Relaxed structures from a DFT study of CH2 adsorbed on Al-terminated RuAl(100) precovered with 5.6 CH3 per nm²

They can include metastable forms and reference structures, such as a clean host or a free molecule. Learned potentials proposed many of the starting structures, and made any amorphous part.

A slab (Al48C7H20Ru36), relaxed in rev-vdW-DF2 with the first 48 atoms held:
111
Lattice="10.7907 0 0 -4.1503 9.9606 0 0 0 25" pbc="T T F"
Al 0 0 6
Al 4.15 0.83 6
Al 8.3 1.66 6
Al 1.66 2.49 6
Al 5.81 3.32 6
Al -0.83 4.15 6
Al 3.32 4.98 6
Al 7.471 5.81 6
Al 0.83 6.64 6
Al 4.98 7.471 6
Al -1.66 8.3 6
Al 2.49 9.131 6
Ru 2.075 0.415 7.496
Ru 6.225 1.245 7.496
Ru -0.415 2.075 7.496
Ru 3.735 2.905 7.496
Ru 7.886 3.735 7.496
Ru 1.245 4.565 7.496
Ru 5.395 5.395 7.496
Ru -1.245 6.225 7.496
Ru 2.905 7.056 7.496
Ru 7.055 7.886 7.496
Ru 0.415 8.716 7.496
Ru 4.565 9.546 7.496
Al 0 0 8.993
Al 4.15 0.83 8.993
Al 8.3 1.66 8.993
Al 1.66 2.49 8.993
Al 5.81 3.32 8.993
Al -0.83 4.15 8.993
Al 3.32 4.98 8.993
Al 7.471 5.81 8.993
Al 0.83 6.64 8.993
Al 4.98 7.471 8.993
Al -1.66 8.3 8.993
Al 2.49 9.131 8.993
Ru 2.075 0.415 10.489
Ru 6.225 1.245 10.489
Ru -0.415 2.075 10.489
Ru 3.735 2.905 10.489
Ru 7.886 3.735 10.489
Ru 1.245 4.565 10.489
Ru 5.395 5.395 10.489
Ru -1.245 6.225 10.489
Ru 2.905 7.056 10.489
Ru 7.055 7.886 10.489
Ru 0.415 8.716 10.489
Ru 4.565 9.546 10.489
Al 4.12 0.83 11.982
Al 8.309 1.677 11.961
Al 1.651 2.474 11.961
Al 5.841 3.321 11.982
Al -0.843 4.162 12.007
Al 3.312 5.009 11.973
Al 7.45 5.818 12.009
Al 0.802 6.654 11.983
Al 5.008 7.457 11.983
Al -1.639 8.293 12.008
Al 2.498 9.102 11.973
Al -4.137 9.949 12.007
Ru 6.221 1.194 13.418
Ru 3.74 2.957 13.418
Ru -0.415 2.075 13.483
Ru 1.246 4.564 13.5
Ru 5.375 5.32 13.546
Ru 2.905 7.056 13.492
Ru 0.435 8.791 13.545
Ru 4.564 9.547 13.5
Ru 2.087 0.375 13.566
Ru 7.874 3.775 13.568
Ru -1.308 6.207 13.561
Ru 7.118 7.904 13.561
Al 8.291 1.673 14.724
Al 1.67 2.477 14.724
Al 0.8 6.664 14.725
Al 5.011 7.448 14.725
Al 4.168 0.931 14.996
Al 5.793 3.22 14.997
Al 10.768 0.01 15.08
Al -0.807 4.141 15.08
Al 3.284 5.03 15.067
Al 7.4 5.818 15.124
Al -1.589 8.293 15.124
Al 2.526 9.082 15.067
C 4.979 2.077 16.444
C 10.61 0.147 17.068
H 5.697 1.532 17.077
H 4.261 2.621 17.077
C -0.647 4.004 17.067
C 3.138 5.067 17.059
C 7.155 5.762 17.107
C -1.341 8.356 17.107
C 2.67 9.048 17.059
H 9.799 0.835 17.361
H 0.161 3.313 17.361
H 6.713 4.801 17.425
H 2.507 5.916 17.378
H 6.466 6.557 17.445
H -0.65 7.564 17.448
H 3.304 8.202 17.379
H -0.901 9.319 17.42
H 0.745 0.521 17.536
H 9.216 3.634 17.537
H 2.668 4.159 17.471
H -0.42 4.979 17.532
H 6.237 9.133 17.533
H 3.137 9.959 17.47
H 4.114 5.184 17.558
H 1.694 8.929 17.558
H 8.094 5.89 17.665
H -2.279 8.229 17.666

A slab (Al48C7H20Ru36), relaxed in rev-vdW-DF2 with the first 48 atoms held:
111
Lattice="10.7907 0 0 -4.1503 9.9606 0 0 0 25" pbc="T T F"
Al 0 0 6
Al 4.15 0.83 6
Al 8.3 1.66 6
Al 1.66 2.49 6
Al 5.81 3.32 6
Al -0.83 4.15 6
Al 3.32 4.98 6
Al 7.471 5.81 6
Al 0.83 6.64 6
Al 4.98 7.471 6
Al -1.66 8.3 6
Al 2.49 9.131 6
Ru 2.075 0.415 7.496
Ru 6.225 1.245 7.496
Ru -0.415 2.075 7.496
Ru 3.735 2.905 7.496
Ru 7.886 3.735 7.496
Ru 1.245 4.565 7.496
Ru 5.395 5.395 7.496
Ru -1.245 6.225 7.496
Ru 2.905 7.056 7.496
Ru 7.055 7.886 7.496
Ru 0.415 8.716 7.496
Ru 4.565 9.546 7.496
Al 0 0 8.993
Al 4.15 0.83 8.993
Al 8.3 1.66 8.993
Al 1.66 2.49 8.993
Al 5.81 3.32 8.993
Al -0.83 4.15 8.993
Al 3.32 4.98 8.993
Al 7.471 5.81 8.993
Al 0.83 6.64 8.993
Al 4.98 7.471 8.993
Al -1.66 8.3 8.993
Al 2.49 9.131 8.993
Ru 2.075 0.415 10.489
Ru 6.225 1.245 10.489
Ru -0.415 2.075 10.489
Ru 3.735 2.905 10.489
Ru 7.886 3.735 10.489
Ru 1.245 4.565 10.489
Ru 5.395 5.395 10.489
Ru -1.245 6.225 10.489
Ru 2.905 7.056 10.489
Ru 7.055 7.886 10.489
Ru 0.415 8.716 10.489
Ru 4.565 9.546 10.489
Al 4.168 0.815 11.994
Al 8.285 1.69 11.981
Al 1.642 2.502 11.973
Al 5.81 3.32 11.976
Al -0.812 4.138 11.973
Al 3.336 4.95 11.981
Al 7.453 5.826 11.993
Al 0.798 6.644 11.981
Al 4.967 7.481 11.995
Al -1.66 8.301 11.979
Al 2.503 9.12 11.994
Al -4.118 9.957 11.981
Ru 2.1 0.429 13.497
Ru 6.242 1.191 13.54
Ru -0.454 2.017 13.545
Ru 3.733 2.87 13.493
Ru 7.888 3.77 13.493
Ru 1.284 4.623 13.544
Ru 5.379 5.449 13.54
Ru -1.27 6.211 13.497
Ru 2.861 6.987 13.457
Ru 6.999 7.883 13.544
Ru 0.473 8.718 13.545
Ru 4.609 9.615 13.456
Al 1.638 2.505 14.749
Al 5.811 3.32 14.716
Al -0.808 4.136 14.749
Al -1.66 8.3 14.721
Al 4.89 7.527 14.981
Al 2.581 9.074 14.982
Al 4.166 0.815 15.093
Al 8.246 1.743 15.078
Al 3.374 4.899 15.078
Al 7.454 5.825 15.093
Al 0.749 6.657 15.086
Al -4.07 9.944 15.086
C 3.738 8.303 16.428
C 4.185 0.782 17.089
C 8.111 1.995 17.061
C 3.499 4.648 17.062
C 7.438 5.856 17.089
C 0.558 6.685 17.076
H 3.225 7.563 17.058
H 4.255 9.043 17.055
C -3.882 9.915 17.075
H 1.331 0.083 17.344
H 7.214 2.592 17.309
H 4.404 4.067 17.317
H -0.511 6.613 17.341
H 2.64 4.07 17.446
H 5.212 0.888 17.481
H 3.584 1.59 17.537
H 8.977 2.557 17.453
H 8.05 5.054 17.534
H 6.414 5.737 17.483
H 7.818 6.813 17.485
H 0.945 7.611 17.529
H 6.572 8.965 17.521
H -0.355 9.789 17.485
H -0.289 0.764 17.571
H 8.04 1.061 17.638
H 3.548 5.582 17.64
H 1.069 5.842 17.565

A slab (Al48C7H20Ru36), relaxed in rev-vdW-DF2 with the first 48 atoms held:
111
Lattice="10.7907 0 0 -4.1503 9.9606 0 0 0 25" pbc="T T F"
Al 0 0 6
Al 4.15 0.83 6
Al 8.3 1.66 6
Al 1.66 2.49 6
Al 5.81 3.32 6
Al -0.83 4.15 6
Al 3.32 4.98 6
Al 7.471 5.81 6
Al 0.83 6.64 6
Al 4.98 7.471 6
Al -1.66 8.3 6
Al 2.49 9.131 6
Ru 2.075 0.415 7.496
Ru 6.225 1.245 7.496
Ru -0.415 2.075 7.496
Ru 3.735 2.905 7.496
Ru 7.886 3.735 7.496
Ru 1.245 4.565 7.496
Ru 5.395 5.395 7.496
Ru -1.245 6.225 7.496
Ru 2.905 7.056 7.496
Ru 7.055 7.886 7.496
Ru 0.415 8.716 7.496
Ru 4.565 9.546 7.496
Al 0 0 8.993
Al 4.15 0.83 8.993
Al 8.3 1.66 8.993
Al 1.66 2.49 8.993
Al 5.81 3.32 8.993
Al -0.83 4.15 8.993
Al 3.32 4.98 8.993
Al 7.471 5.81 8.993
Al 0.83 6.64 8.993
Al 4.98 7.471 8.993
Al -1.66 8.3 8.993
Al 2.49 9.131 8.993
Ru 2.075 0.415 10.489
Ru 6.225 1.245 10.489
Ru -0.415 2.075 10.489
Ru 3.735 2.905 10.489
Ru 7.886 3.735 10.489
Ru 1.245 4.565 10.489
Ru 5.395 5.395 10.489
Ru -1.245 6.225 10.489
Ru 2.905 7.056 10.489
Ru 7.055 7.886 10.489
Ru 0.415 8.716 10.489
Ru 4.565 9.546 10.489
Al 0.044 0 12
Al 4.147 0.826 11.989
Al 8.286 1.694 11.96
Al 1.663 2.469 11.97
Al 5.827 3.327 11.978
Al -0.821 4.159 11.987
Al 3.322 4.948 11.973
Al 7.442 5.835 12.004
Al 0.783 6.646 11.974
Al 5.013 7.472 11.984
Al -1.661 8.281 12.023
Al 2.479 9.126 11.982
Ru 2.908 7.012 13.409
Ru 4.595 9.567 13.412
Ru 6.218 1.19 13.53
Ru -0.424 2.077 13.501
Ru 3.749 2.896 13.487
Ru 7.924 3.803 13.522
Ru 1.248 4.565 13.503
Ru 5.347 5.441 13.534
Ru 2.111 0.36 13.551
Ru -1.318 6.196 13.554
Ru 7.046 7.904 13.596
Ru 0.429 8.761 13.557
Al 8.282 1.69 14.735
Al 1.673 2.462 14.729
Al 5.832 3.33 14.72
Al 0.797 6.649 14.717
Al 4.912 7.541 14.989
Al 2.557 9.059 14.982
Al 0.036 0.03 15.071
Al 4.158 0.877 15.103
Al -0.782 4.14 15.096
Al 3.31 4.925 15.057
Al 7.374 5.819 15.117
Al -1.632 8.259 15.11
C 3.707 8.302 16.433
C -0.034 0.238 17.06
C 4.398 1.136 17.073
C -0.623 4.035 17.084
C 3.174 4.856 17.05
C 7.044 5.584 17.078
H 3.234 7.528 17.056
C -1.431 8.177 17.096
H 4.206 9.045 17.075
H 5.031 2.022 17.269
H 6.488 4.644 17.262
H 0.836 0.819 17.413
H 9.859 0.787 17.392
H 0.276 3.47 17.384
H 3.028 3.814 17.385
H 2.315 5.433 17.432
H -0.455 7.736 17.372
H 4.902 0.275 17.543
H 9.302 3.532 17.547
H -0.544 5.033 17.547
H 6.418 6.398 17.488
H 3.454 1.298 17.619
H 4.076 5.235 17.557
H -2.211 7.564 17.568
H -1.474 9.171 17.561
H 6.625 9.236 17.595
H 7.959 5.532 17.684

A slab (Al48C6H18Ru36), relaxed in rev-vdW-DF2 with the first 48 atoms held:
108
Lattice="10.7907 0 0 -4.1503 9.9606 0 0 0 25" pbc="T T F"
Al 0 0 6
Al 4.15 0.83 6
Al 8.3 1.66 6
Al 1.66 2.49 6
Al 5.81 3.32 6
Al -0.83 4.15 6
Al 3.32 4.98 6
Al 7.471 5.81 6
Al 0.83 6.64 6
Al 4.98 7.471 6
Al -1.66 8.3 6
Al 2.49 9.131 6
Ru 2.075 0.415 7.496
Ru 6.225 1.245 7.496
Ru -0.415 2.075 7.496
Ru 3.735 2.905 7.496
Ru 7.886 3.735 7.496
Ru 1.245 4.565 7.496
Ru 5.395 5.395 7.496
Ru -1.245 6.225 7.496
Ru 2.905 7.056 7.496
Ru 7.055 7.886 7.496
Ru 0.415 8.716 7.496
Ru 4.565 9.546 7.496
Al 0 0 8.993
Al 4.15 0.83 8.993
Al 8.3 1.66 8.993
Al 1.66 2.49 8.993
Al 5.81 3.32 8.993
Al -0.83 4.15 8.993
Al 3.32 4.98 8.993
Al 7.471 5.81 8.993
Al 0.83 6.64 8.993
Al 4.98 7.471 8.993
Al -1.66 8.3 8.993
Al 2.49 9.131 8.993
Ru 2.075 0.415 10.489
Ru 6.225 1.245 10.489
Ru -0.415 2.075 10.489
Ru 3.735 2.905 10.489
Ru 7.886 3.735 10.489
Ru 1.245 4.565 10.489
Ru 5.395 5.395 10.489
Ru -1.245 6.225 10.489
Ru 2.905 7.056 10.489
Ru 7.055 7.886 10.489
Ru 0.415 8.716 10.489
Ru 4.565 9.546 10.489
Al 4.132 0.837 11.971
Al 8.294 1.674 11.971
Al 1.666 2.476 11.971
Al 5.828 3.314 11.971
Al -0.82 4.159 11.995
Al 3.317 4.989 11.988
Al 7.456 5.826 11.996
Al 0.811 6.635 11.979
Al 4.999 7.476 11.979
Al -1.646 8.285 11.996
Al 2.493 9.122 11.988
Al 6.63 9.952 11.995
Ru 2.033 0.355 13.537
Ru 6.222 1.207 13.512
Ru -0.415 2.075 13.497
Ru 3.739 2.943 13.512
Ru 7.928 3.795 13.537
Ru 1.254 4.558 13.509
Ru 5.386 5.384 13.506
Ru 2.905 7.056 13.512
Ru 0.424 8.727 13.506
Ru 4.556 9.553 13.509
Ru -1.308 6.202 13.564
Ru 7.118 7.909 13.564
Al 8.297 1.686 14.749
Al 1.663 2.464 14.748
Al 0.803 6.634 14.735
Al 5.008 7.476 14.735
Al 4.116 0.844 14.75
Al 5.845 3.306 14.751
Al 10.741 0.011 15.093
Al -0.781 4.139 15.093
Al 3.315 5.009 15.079
Al 7.403 5.827 15.113
Al -1.593 8.283 15.113
Al 2.495 9.101 15.079
C 10.605 0.128 17.086
C -0.643 4.023 17.086
C 3.305 5.025 17.078
C 7.146 5.752 17.096
C -1.336 8.36 17.096
C 2.505 9.085 17.078
H 9.778 0.792 17.395
H 0.184 3.361 17.395
H 6.718 4.78 17.402
H 6.44 6.527 17.442
H -0.626 7.587 17.442
H -0.912 9.333 17.402
H 0.734 0.528 17.545
H 9.228 3.622 17.545
H 3.872 4.178 17.501
H 2.28 4.959 17.483
H 3.754 5.945 17.489
H 2.069 8.158 17.488
H 3.528 9.167 17.483
H 1.924 9.924 17.501
H -0.46 5.007 17.551
H 6.269 9.106 17.552
H 8.078 5.888 17.663
H -2.268 8.22 17.663
